Relaxed structures: HfNI on MoSSe

In the stack, the two sheets are strained by up to about 3% to share a cell.

The stack (Hf6I6Mo4N6S4Se4), relaxed in r2SCAN+rVV10:
30
Lattice="6.433 0 0 -3.2165 5.5712 0 0 0 27.8113" pbc="T T F"
S -0.001 1.857 6.992
S 3.217 1.857 6.992
S -1.608 4.644 6.991
S 1.608 4.641 6.991
Mo -0.001 0.001 8.521
Mo 3.219 0.001 8.521
Mo -1.609 2.787 8.522
Mo 1.608 2.783 8.523
Se -0.004 1.857 10.226
Se 3.218 1.858 10.229
Se -1.606 4.648 10.219
Se 1.609 4.637 10.223
I 4.598 0.174 13.902
I 1.384 2.028 13.899
I -1.835 3.879 13.907
Hf 2.455 0.17 16.095
Hf -0.763 2.027 16.094
Hf 2.455 3.884 16.095
N 0.31 0.17 16.486
N 3.525 2.026 16.488
N 0.31 3.884 16.486
N 2.454 0.169 18.217
N -0.762 2.027 18.216
N 2.454 3.884 18.217
Hf 0.31 0.17 18.611
Hf 3.527 2.027 18.612
Hf 0.31 3.884 18.611
I 4.599 0.17 20.799
I 1.382 2.027 20.799
I -1.834 3.884 20.799
